Relaxed structures from a DFT study of interstitial H near the interface of amorphous Al2O3 on amorphous InGaZnO4

They can include metastable forms and reference structures, such as a clean host or a free molecule. Learned potentials proposed many of the starting structures, and made any amorphous part.

A periodic cell (Al52Ga20HIn20O158Zn20, net moment 1 μB), relaxed in r2SCAN:
271
Lattice="11 0 0 0 11 0 0 0 25.6374" pbc="T T T"
O 7.578 9.487 0.211
O 0.285 9.925 0.233
Ga 8.297 3.771 0.312
In 2.569 3.955 0.499
O 5.697 7.186 0.64
Zn 6.979 0.265 0.706
Zn 3.558 0.548 0.694
In 9.415 9.097 1.048
Ga 5.689 5.301 1.074
O 8.965 5.35 1.083
In 3.574 7.521 1.086
O 1.391 7.729 1.134
O 5.847 3.236 1.165
In 10.951 6.151 1.178
O 3.836 5.393 1.31
O 3.09 2.21 1.649
O 9.088 2.678 1.594
Zn 10.992 2.904 1.647
O 3.341 9.821 1.6
O 0.41 0.979 1.736
Zn 1.464 9.652 1.847
O 0.942 4.483 2.175
O 5.822 0.303 2.349
O 8.78 10.635 2.421
O 9.647 7.56 2.531
Ga 5.787 2.136 2.572
O 6.392 5.559 2.852
Zn 8.444 5.837 2.949
Ga 10.356 0.315 3.076
O 4.286 7.706 3.091
Ga 2.838 2.037 3.448
Zn 8.857 2.9 3.499
O 0.392 9.746 3.495
In 4.256 9.888 3.504
O 1.042 6.726 3.711
O 7.157 2.123 3.814
O 4.59 2.705 3.894
Zn 4.982 4.718 3.97
Ga 1.329 4.883 3.979
Ga 10.728 7.997 3.978
In 7.361 10.936 4.107
O 2.904 0.38 4.188
O 9.384 4.573 4.231
Zn 2.864 7.132 4.282
In 6.03 7.335 4.286
O 1.615 3.019 4.35
O 10.099 1.492 4.466
O 6.016 9.399 4.462
O 3.201 5.202 4.577
O 7.937 6.905 4.969
O 2.945 8.847 5.136
Zn 1.583 10.2 5.052
O 8.766 10.066 5.424
Ga 5.733 2.456 5.489
O 6.179 4.266 5.528
Zn 0.147 2.964 5.665
O 10.667 8.161 5.783
O 6.578 0.91 5.919
O 0.861 4.926 5.917
In 8.308 5.002 5.942
O 5.05 6.836 6.117
In 9.76 0.556 6.435
In 2.809 4.11 6.421
O 4.163 2.395 6.603
In 8.655 8.253 6.558
Zn 0.288 6.557 6.743
O 0.808 10.771 6.748
In 3.869 8.3 6.944
O 9.756 2.644 7.032
Zn 2.759 0.948 7.071
O 1.533 2.551 7.182
Zn 5.697 5.41 7.328
O 4.145 10.412 7.312
O 9.402 6.327 7.356
O 1.734 7.694 7.625
In 6.343 10.846 7.649
O 7.459 4.446 7.784
O 7.032 8.847 7.762
Ga 0.782 9.301 7.9
O 8.44 0.435 8.103
O 4.034 4.557 8.112
In 8.105 2.574 8.488
Ga 4.424 2.703 8.55
O 6.092 1.883 8.632
O 10.114 9.048 8.701
In 0.252 3.057 8.775
Zn 8.57 5.572 8.996
O 3.325 1.184 9.107
O 4.196 8.328 9.061
O 5.977 6.141 9.227
Ga 3.863 10.222 9.218
O 1.942 9.782 9.346
Zn 2.207 7.627 9.587
In 6.339 8.178 9.62
O 10.929 1.206 9.692
O 9.459 3.857 9.652
O 5.674 10.41 9.846
In 9.373 10.888 9.918
O 1.695 3.868 10.042
Zn 1.652 0.549 10.095
Ga 4.627 5.283 10.128
O 8.333 7.102 10.239
Ga 10.007 7.941 10.296
O 4.574 3.412 10.377
O 0.48 6.894 10.412
Zn 6.136 1.297 10.538
O 8.088 1.5 10.56
O 3.17 6.38 10.708
Ga 2.948 2.998 11.19
O 9.918 9.471 11.374
In 9.188 2.867 11.634
In 1.214 5.279 11.574
O 2.275 1.377 11.709
Zn 7.384 6.138 11.788
O 3.405 9.349 11.757
O 5.4 5.869 11.89
Ga 4.248 7.476 11.861
O 5.891 8.472 11.927
O 5.23 1.236 12.216
Zn 5.057 10.332 12.232
O 0.027 3.372 12.341
O 8.218 4.544 12.41
O 2.813 4.202 12.571
O 10.182 0.829 12.808
Ga 0.925 1.508 12.913
O 8.071 7.566 13.11
Ga 10.58 9.911 13.08
Ga 2.409 9.069 13.282
Zn 4.375 4.914 13.367
O 0.668 8.315 13.373
O 0.41 5.576 13.523
O 3.404 7.346 13.471
Ga 5.935 2.038 13.668
O 7.799 2.16 13.715
H 8.703 7.216 13.748
Ga 6.572 8.417 13.741
O 1.352 10.707 13.784
O 5.903 3.856 13.986
Al 7.778 4.046 14.044
Al 0.064 3.954 14.126
O 6.211 10.174 14.05
O 0.992 2.464 14.412
Al 0.596 6.964 14.523
O 9.476 9.958 14.552
In 9.265 1.101 14.851
O 9.429 3.708 14.87
O 7.503 5.553 15.055
O 3.088 9.245 15.068
O 5.731 7.586 15.246
O 4.134 5.672 15.342
Al 3.644 7.486 15.306
O 5.321 1.459 15.358
O 10.118 7.185 15.466
O 1.947 6.729 15.597
Al 1.865 10.418 15.569
Al 6.151 10.916 15.651
Al 5.841 5.66 15.808
O 3.074 3.38 15.855
Al 9.812 8.935 15.93
O 0.659 4.26 16.042
Al 1.43 2.496 16.127
Al 2.455 5.039 16.059
O 7.788 0.295 16.226
Al 8.597 6.469 16.158
O 2.226 0.938 16.289
O 0.438 9.608 16.347
Al 4.598 2.741 16.426
O 8.198 8.256 16.364
O 10.537 1.846 16.525
Al 9.821 3.542 16.698
O 5.751 4.086 16.784
O 5.508 9.737 16.787
Al 6.517 8.226 16.927
O 8.944 5.099 17.227
O 8.074 2.767 17.257
O 6.717 6.382 17.34
O 3.923 7.645 17.269
Al 7.282 4.276 17.645
O 2.714 10.129 17.725
Al 7.879 1.11 17.796
O 2.495 5.213 17.831
O 4.29 1.889 17.925
Al 4.177 9.287 17.853
Al 2.624 0.999 18.149
O 1.554 2.564 18.053
Al 0.965 9.56 18.079
Al 2.731 6.859 18.352
O 10.333 3.495 18.514
O 1.364 7.917 18.542
Al 10.878 1.764 18.639
O 10.209 9.083 18.626
O 6.467 0.498 18.657
Al 1.162 4.289 18.662
O 6.736 8.483 18.706
O 0.864 0.196 18.821
O 9.31 0.792 18.771
O 0.121 5.729 18.916
Al 9.463 5.027 19.234
Al 7.206 6.776 19.153
O 7.466 4.719 19.342
O 8.943 6.816 19.319
Al 10.699 7.427 19.296
Al 5.1 1.482 19.485
O 4.548 9.315 19.636
Al 9.475 10.289 19.686
Al 6.372 9.944 19.807
O 3.325 0.859 19.898
O 3.458 6.721 19.954
O 1.894 4.227 20.348
O 5.942 6.369 20.334
O 0.455 1.913 20.442
O 5.982 2.778 20.451
O 7.982 10.157 20.524
Al 0.975 0.197 20.724
Al 6.147 4.604 20.792
Al 4.845 7.744 20.755
O 2.047 9.741 20.847
O 5.554 0.326 20.888
O 9.769 4.695 20.96
O 0.102 7.464 21.023
Al 3.745 10.437 20.966
Al 2.952 5.462 21.075
O 10.435 10.393 21.11
Al 1.304 2.986 21.487
O 6.208 8.75 21.458
O 4.383 4.559 21.634
Al 6.593 1.637 21.827
Al 0.06 5.771 21.835
Al 1.654 8.171 21.789
O 3.614 8.261 22.006
O 1.834 6.28 22.166
Al 7.585 9.601 22.155
O 8.258 2.332 22.254
O 7.182 4.853 22.298
Al 8.858 4.186 22.401
O 1.012 0.478 22.537
O 2.703 2.452 22.5
O 0.46 3.985 22.642
O 3.865 10.922 22.772
Al 4.148 3.366 22.925
Al 10.61 10.252 22.891
O 6.976 0.091 23.009
O 9.062 9.077 23.001
O 5.61 2.39 23.128
O 9.784 5.936 23.102
Al 2.478 0.858 23.32
O 0.769 8.865 23.281
O 5.02 6.437 23.566
Al 4.146 7.91 23.637
Al 6.574 5.763 23.706
Al 9.279 7.461 23.774
Al 5.346 10.829 23.762
Al 8.711 1.731 23.88
O 10.004 0.541 24.191
O 9.317 3.544 24.196
O 7.575 7.17 24.186
O 5.363 9.119 24.248
Al 0.102 3.951 24.336
O 4.062 3.481 24.687
O 2.83 8.048 24.765
O 2.156 0.549 24.978
Al 5.715 2.642 25.025
Al 1.048 8.401 25.02
O 6.696 4.612 25.087
O 5.199 0.815 25.239
O 7.505 1.956 25.18
O 0.994 5.168 25.213
O 10.272 7.671 25.231
Al 6.563 8.228 25.206
O 0.589 2.591 25.343
Al 0.451 0.758 25.512

A periodic cell (Al52Ga20HIn20O158Zn20, net moment 1 μB), relaxed in r2SCAN:
271
Lattice="11 0 0 0 11 0 0 0 25.6374" pbc="T T T"
O 7.585 9.483 0.206
O 0.297 9.916 0.21
Ga 8.3 3.758 0.31
In 2.573 3.954 0.489
O 5.697 7.174 0.623
Zn 7.001 0.263 0.722
Zn 3.581 0.55 0.707
In 9.424 9.097 1.042
Ga 5.693 5.294 1.068
O 8.961 5.342 1.073
In 3.579 7.516 1.086
O 1.396 7.723 1.131
O 5.857 3.237 1.161
In 10.948 6.148 1.185
O 3.84 5.386 1.309
O 3.094 2.219 1.643
O 9.098 2.674 1.594
Zn 0.001 2.897 1.644
O 3.343 9.814 1.593
O 0.409 0.969 1.725
Zn 1.464 9.654 1.835
O 0.939 4.482 2.17
O 5.809 0.306 2.344
O 8.763 10.64 2.403
O 9.635 7.557 2.525
Ga 5.78 2.139 2.57
O 6.39 5.564 2.845
Zn 8.435 5.834 2.937
Ga 10.34 0.319 3.06
O 4.288 7.703 3.087
Ga 2.83 2.052 3.44
Zn 8.85 2.905 3.496
O 0.372 9.745 3.472
In 4.253 9.893 3.497
O 1.032 6.731 3.696
O 7.155 2.121 3.802
O 4.581 2.714 3.886
Zn 4.966 4.728 3.958
Ga 1.322 4.889 3.973
Ga 10.716 7.998 3.971
In 7.349 10.949 4.11
O 2.896 0.388 4.161
O 9.368 4.582 4.23
O 1.599 3.025 4.34
Zn 2.854 7.138 4.271
In 6.028 7.34 4.282
O 10.088 1.492 4.45
O 6.01 9.406 4.461
O 3.188 5.21 4.573
O 7.93 6.918 4.975
Zn 1.571 10.221 5.014
O 2.931 8.863 5.108
O 8.752 10.081 5.427
Ga 5.7 2.47 5.494
O 6.161 4.275 5.507
Zn 0.117 2.979 5.647
O 10.649 8.166 5.773
O 6.557 0.929 5.918
O 0.84 4.94 5.904
In 8.283 5.011 5.937
O 5.041 6.857 6.113
In 9.745 0.575 6.433
In 2.781 4.121 6.424
O 4.13 2.401 6.594
In 8.638 8.27 6.562
Zn 0.267 6.565 6.737
O 0.805 10.796 6.709
In 3.861 8.331 6.914
O 9.709 2.664 6.997
Zn 2.722 0.975 7.053
O 1.487 2.56 7.158
Zn 5.652 5.428 7.336
O 4.119 10.445 7.287
O 9.382 6.34 7.375
O 1.731 7.714 7.593
In 6.319 10.861 7.646
O 7.403 4.457 7.764
O 7.012 8.861 7.777
Ga 0.788 9.321 7.847
O 8.406 0.454 8.096
O 4.012 4.565 8.086
In 8.057 2.579 8.462
O 6.049 1.899 8.637
Ga 4.386 2.736 8.555
O 10.09 9.094 8.599
In 0.223 3.081 8.763
Zn 8.493 5.553 8.99
O 4.168 8.371 9.032
O 3.28 1.212 9.108
O 5.939 6.152 9.245
Ga 3.836 10.276 9.187
O 1.919 9.81 9.319
O 10.873 1.21 9.644
O 9.402 3.844 9.598
Zn 2.254 7.685 9.557
In 6.283 8.194 9.627
O 5.633 10.43 9.842
O 1.733 3.914 9.928
In 9.311 10.913 9.925
Zn 1.587 0.555 10.088
Ga 9.97 7.929 10.09
Ga 4.661 5.29 10.232
O 8.309 7.094 10.207
O 0.493 6.986 10.345
O 4.532 3.418 10.398
Zn 6.083 1.312 10.549
O 8.036 1.502 10.583
O 3.186 6.428 10.72
Ga 2.852 2.998 11.159
O 9.783 9.383 11.289
In 1.268 5.398 11.472
In 9.214 2.869 11.595
O 2.178 1.382 11.704
O 3.353 9.329 11.845
Zn 7.478 6.275 11.877
Ga 4.219 7.504 11.949
O 0.009 3.703 12.033
O 5.412 5.919 11.96
O 5.879 8.49 11.961
O 5.235 1.215 12.26
O 8.113 4.524 12.337
Zn 5.002 10.321 12.306
O 2.769 4.234 12.511
O 10.129 1.201 12.827
Ga 9.782 8.855 13.048
Ga 0.97 1.213 13.065
O 8.276 7.701 13.182
Ga 2.274 9.073 13.335
Zn 4.287 4.94 13.373
O 3.283 7.294 13.505
O 0.536 8.228 13.451
O 0.606 5.585 13.62
Ga 5.903 2.026 13.717
Al 0.226 3.917 13.736
Ga 6.682 8.433 13.743
O 7.767 2.261 13.915
Al 7.614 4.082 13.948
O 1.5 10.707 13.944
O 5.792 3.853 13.959
O 6.258 10.187 14.068
O 1.122 2.566 14.298
O 9.482 9.876 14.529
O 9.607 4.037 14.707
H 9.653 5.006 14.713
Al 0.63 6.929 14.671
In 9.257 0.976 14.758
O 7.489 5.526 15.032
O 3.087 9.183 15.113
O 5.753 7.584 15.22
Al 3.648 7.472 15.323
O 5.316 1.442 15.404
O 4.135 5.67 15.366
O 10.142 7.146 15.603
Al 1.931 10.391 15.688
Al 6.175 10.911 15.671
Al 5.839 5.655 15.812
O 1.969 6.727 15.753
O 3.073 3.375 15.882
Al 9.822 8.929 15.989
Al 1.396 2.497 16.091
Al 2.492 5.029 16.142
O 7.829 0.238 16.226
Al 8.533 6.503 16.191
O 2.215 0.966 16.327
O 10.503 1.9 16.26
O 0.707 4.228 16.389
O 8.184 8.287 16.373
O 0.429 9.622 16.399
Al 4.594 2.733 16.455
Al 9.895 3.536 16.732
O 5.765 4.077 16.785
O 5.501 9.748 16.796
Al 6.497 8.236 16.923
O 8.109 2.732 17.196
O 8.94 5.061 17.172
O 6.76 6.391 17.306
O 3.991 7.64 17.301
Al 7.314 4.219 17.622
O 2.701 10.12 17.694
Al 7.925 1.088 17.776
O 2.615 5.196 17.904
Al 4.18 9.293 17.866
O 4.284 1.893 17.957
O 1.51 2.501 18.124
Al 0.959 9.542 18.124
Al 2.617 1.007 18.179
Al 2.775 6.862 18.366
Al 1.16 4.29 18.535
O 6.5 0.502 18.648
O 10.278 3.428 18.555
O 1.387 7.899 18.558
O 10.212 9.05 18.643
O 6.743 8.473 18.704
O 9.357 0.774 18.76
Al 10.91 1.766 18.829
O 0.871 0.166 18.894
O 0.102 5.698 18.852
Al 7.214 6.765 19.139
Al 9.461 4.994 19.245
O 7.479 4.687 19.316
O 8.947 6.785 19.305
Al 10.711 7.384 19.282
Al 5.118 1.462 19.494
O 4.56 9.312 19.638
Al 9.499 10.27 19.699
Al 6.39 9.935 19.803
O 3.339 0.823 19.913
O 3.475 6.739 19.98
O 1.862 4.236 20.316
O 5.955 6.347 20.314
O 5.997 2.762 20.451
O 7.999 10.153 20.522
O 0.454 1.874 20.557
Al 0.996 0.149 20.786
Al 6.153 4.584 20.779
Al 4.868 7.728 20.766
O 5.581 0.309 20.887
O 2.059 9.7 20.85
O 9.783 4.678 20.967
Al 2.953 5.443 21.046
O 0.12 7.418 21.006
Al 3.76 10.398 20.988
O 10.441 10.367 21.137
Al 1.333 3.016 21.489
O 6.236 8.731 21.45
O 4.382 4.535 21.608
Al 6.607 1.625 21.828
Al 0.081 5.749 21.844
Al 1.67 8.135 21.788
O 3.645 8.285 22.011
O 1.865 6.267 22.168
Al 7.6 9.594 22.155
O 8.269 2.323 22.25
O 7.188 4.843 22.285
Al 8.861 4.177 22.402
O 2.709 2.437 22.497
O 1.044 0.393 22.589
O 0.492 3.998 22.653
O 3.89 10.922 22.78
Al 4.157 3.356 22.916
Al 10.616 10.214 22.919
O 6.993 0.083 23.012
O 9.066 9.059 23.013
O 5.621 2.384 23.124
O 9.795 5.921 23.105
Al 2.502 0.849 23.338
O 0.761 8.803 23.278
O 5.028 6.428 23.529
Al 4.16 7.904 23.638
Al 6.579 5.753 23.695
Al 9.288 7.443 23.781
Al 5.366 10.822 23.773
Al 8.72 1.721 23.877
O 10.009 0.53 24.193
O 9.326 3.536 24.188
O 7.581 7.153 24.186
O 5.379 9.11 24.247
Al 0.105 3.956 24.34
O 4.068 3.478 24.678
O 2.843 8.036 24.763
O 2.179 0.56 24.998
Al 5.726 2.644 25.02
Al 1.057 8.374 25.02
O 6.696 4.597 25.071
O 5.216 0.815 25.242
O 7.517 1.954 25.18
O 0.996 5.174 25.216
O 10.271 7.658 25.241
Al 6.577 8.219 25.204
O 0.597 2.591 25.337
Al 0.464 0.755 25.504

A periodic cell (Al52Ga20HIn20O158Zn20, charge -1), relaxed in r2SCAN:
271
Lattice="11 0 0 0 11 0 0 0 25.6374" pbc="T T T"
O 7.583 9.476 0.227
O 0.298 9.913 0.238
Ga 8.307 3.754 0.316
In 2.573 3.948 0.489
Zn 6.955 0.249 0.691
Zn 3.568 0.544 0.705
O 5.721 7.175 0.666
Ga 5.696 5.29 1.087
O 8.964 5.332 1.104
In 3.589 7.51 1.087
O 1.398 7.714 1.139
In 9.424 9.09 1.055
O 5.841 3.224 1.178
In 10.947 6.145 1.19
O 3.841 5.383 1.305
O 3.075 2.213 1.645
O 9.095 2.665 1.604
Zn 10.997 2.889 1.645
O 3.353 9.799 1.587
O 0.409 0.967 1.739
Zn 1.477 9.638 1.853
O 0.927 4.472 2.187
O 5.81 0.284 2.338
O 9.642 7.544 2.541
O 8.798 10.601 2.454
Ga 5.806 2.113 2.581
O 6.394 5.541 2.872
Zn 8.442 5.817 2.972
Ga 10.372 0.297 3.089
O 4.305 7.686 3.09
Ga 2.833 2.031 3.441
Zn 8.858 2.879 3.508
O 0.399 9.725 3.498
In 4.272 9.876 3.488
O 1.054 6.729 3.698
O 7.18 2.068 3.805
O 4.592 2.675 3.888
Zn 4.989 4.69 3.992
Ga 1.334 4.886 3.973
Ga 10.725 7.981 3.986
O 2.877 0.351 4.115
In 7.383 10.914 4.136
O 9.352 4.55 4.262
Zn 2.878 7.122 4.282
In 6.037 7.318 4.304
O 1.626 3.016 4.371
O 6.033 9.38 4.439
O 10.112 1.471 4.475
O 3.201 5.19 4.552
O 7.93 6.896 5.011
O 2.974 8.852 5.102
Zn 1.599 10.19 5.054
Ga 5.668 2.411 5.523
O 6.166 4.205 5.533
O 8.772 10.067 5.484
Zn 0.083 2.995 5.654
O 10.646 8.128 5.779
O 6.522 0.865 5.909
O 0.838 4.934 5.888
In 8.269 4.983 5.975
O 5.036 6.829 6.119
In 2.76 4.042 6.369
In 9.771 0.567 6.48
O 4.086 2.313 6.576
In 8.678 8.25 6.646
O 0.813 10.746 6.74
Zn 0.29 6.552 6.772
In 3.877 8.322 6.929
O 9.656 2.662 6.979
Zn 2.667 0.94 7.135
O 1.434 2.539 7.166
O 4.102 10.423 7.309
Zn 5.617 5.413 7.396
O 9.401 6.285 7.369
O 1.766 7.727 7.556
In 6.316 10.835 7.667
O 7.394 4.47 7.808
O 6.995 8.822 7.784
Ga 0.771 9.29 7.935
O 3.963 4.509 7.993
O 8.399 0.435 8.101
In 8.059 2.58 8.495
Ga 4.379 2.733 8.538
O 6.048 1.898 8.602
O 10.088 9.001 8.651
In 0.235 3.075 8.815
Zn 8.533 5.554 9.024
O 4.181 8.355 9.043
O 3.286 1.204 9.13
Ga 3.84 10.249 9.22
O 5.864 6.127 9.269
O 1.931 9.793 9.355
O 10.911 1.13 9.505
Zn 2.293 7.588 9.521
O 9.42 3.83 9.613
In 6.3 8.152 9.666
O 5.66 10.433 9.804
In 9.317 10.906 9.923
O 1.729 3.889 9.977
O 0.552 6.85 10.145
Zn 1.586 0.525 10.151
O 8.252 7.091 10.199
Ga 10.003 7.84 10.338
O 4.566 3.419 10.36
Ga 4.712 5.286 10.406
Zn 6.09 1.314 10.537
O 8.045 1.529 10.547
O 3.219 6.438 10.777
Ga 2.9 2.996 11.164
O 9.708 9.464 11.289
In 1.259 5.383 11.539
O 2.167 1.415 11.714
In 9.178 2.858 11.682
O 3.363 9.395 11.843
O 5.865 8.531 11.932
O 5.45 5.949 12.045
Zn 7.545 6.274 11.986
H 10.059 7.2 12.033
Ga 4.221 7.54 11.981
O 10.923 3.796 12.132
O 5.235 1.248 12.239
Zn 4.999 10.359 12.341
O 8.08 4.495 12.391
O 2.895 4.26 12.465
O 10.165 1.202 12.792
Ga 9.794 8.646 12.992
Ga 0.984 1.314 13.11
O 8.141 7.671 13.297
Ga 2.33 9.17 13.375
Zn 4.359 4.907 13.457
O 0.668 8.312 13.508
O 3.338 7.388 13.554
Ga 5.938 2.026 13.714
O 0.775 5.57 13.678
O 7.795 2.181 13.841
Ga 6.599 8.451 13.784
Al 0.019 4.023 13.882
O 5.862 3.824 14.026
O 1.565 10.813 13.975
Al 7.748 4.054 14.07
O 6.19 10.207 14.078
O 1.044 2.668 14.328
O 9.483 9.827 14.431
Al 0.744 6.969 14.648
In 9.309 0.958 14.739
O 9.495 3.949 14.82
O 7.435 5.545 15.079
O 3.122 9.252 15.165
O 5.722 7.622 15.283
O 5.325 1.451 15.411
O 4.139 5.691 15.371
Al 3.682 7.525 15.368
O 10.226 7.187 15.51
Al 1.934 10.44 15.712
Al 6.178 10.925 15.689
O 2.01 6.782 15.812
O 3.073 3.4 15.876
Al 5.824 5.696 15.887
Al 9.836 8.931 15.906
Al 8.683 6.444 16.002
Al 1.384 2.537 16.102
Al 2.497 5.057 16.139
O 7.849 0.243 16.22
O 2.22 1.013 16.345
O 10.516 1.879 16.349
Al 4.596 2.755 16.446
O 0.708 4.267 16.417
O 8.236 8.198 16.37
O 0.411 9.669 16.399
Al 9.838 3.569 16.652
O 5.738 4.095 16.823
O 5.547 9.755 16.833
Al 6.554 8.223 16.957
O 8.073 2.784 17.192
O 8.925 5.136 17.205
O 3.976 7.676 17.327
O 6.629 6.399 17.412
Al 7.297 4.294 17.629
O 2.7 10.157 17.715
Al 7.928 1.132 17.757
O 2.61 5.218 17.91
Al 4.183 9.325 17.858
O 4.286 1.913 17.955
O 1.516 2.536 18.138
Al 0.935 9.57 18.122
Al 2.615 1.047 18.182
Al 2.749 6.891 18.357
O 10.264 3.47 18.525
Al 1.123 4.324 18.49
O 1.373 7.938 18.58
O 6.508 0.544 18.654
O 6.795 8.516 18.736
O 10.203 9.081 18.68
O 9.336 0.81 18.772
Al 10.893 1.8 18.769
O 0.858 0.192 18.895
O 0.096 5.742 18.866
Al 9.457 5.023 19.232
Al 7.214 6.788 19.158
O 7.472 4.705 19.344
Al 10.69 7.42 19.308
O 8.94 6.806 19.39
Al 5.123 1.501 19.486
O 4.569 9.346 19.642
Al 9.485 10.31 19.705
Al 6.399 9.976 19.797
O 3.337 0.869 19.921
O 3.466 6.769 19.977
O 1.842 4.271 20.319
O 5.96 6.383 20.357
O 0.433 1.898 20.537
O 5.988 2.79 20.47
O 7.992 10.207 20.55
Al 0.98 0.179 20.775
Al 6.162 4.614 20.78
Al 4.86 7.762 20.757
O 5.577 0.343 20.893
O 2.067 9.737 20.878
O 9.79 4.683 20.965
Al 2.947 5.465 21.035
O 0.127 7.441 21.03
Al 3.762 10.448 20.973
O 10.434 10.383 21.146
Al 1.322 3.032 21.467
O 6.219 8.766 21.48
O 4.379 4.566 21.621
Al 6.601 1.648 21.828
Al 0.087 5.755 21.833
Al 1.678 8.15 21.792
O 3.64 8.268 22.027
O 1.865 6.273 22.181
Al 7.597 9.613 22.162
O 8.268 2.33 22.262
O 7.192 4.848 22.305
Al 8.87 4.182 22.396
O 2.704 2.452 22.493
O 1.024 0.427 22.592
O 0.483 3.991 22.66
O 3.883 10.934 22.782
Al 4.151 3.372 22.911
Al 10.617 10.226 22.917
O 6.992 0.098 23.035
O 9.062 9.068 23.024
O 5.62 2.402 23.135
O 9.806 5.923 23.112
Al 2.491 0.864 23.33
O 0.766 8.824 23.295
O 5.035 6.427 23.611
Al 4.16 7.899 23.647
Al 6.588 5.749 23.714
Al 9.294 7.447 23.777
Al 5.358 10.819 23.766
Al 8.707 1.715 23.884
O 10.001 0.529 24.215
O 9.321 3.535 24.207
O 7.592 7.149 24.205
Al 0.102 3.951 24.341
O 5.373 9.113 24.27
O 4.061 3.477 24.681
O 2.843 8.038 24.777
O 2.172 0.556 24.994
Al 5.718 2.647 25.025
Al 1.058 8.38 25.028
O 6.701 4.595 25.099
O 5.204 0.813 25.241
O 7.508 1.952 25.192
O 0.992 5.164 25.231
Al 6.575 8.21 25.214
O 0.595 2.588 25.348
O 10.27 7.659 25.25
Al 0.459 0.75 25.511
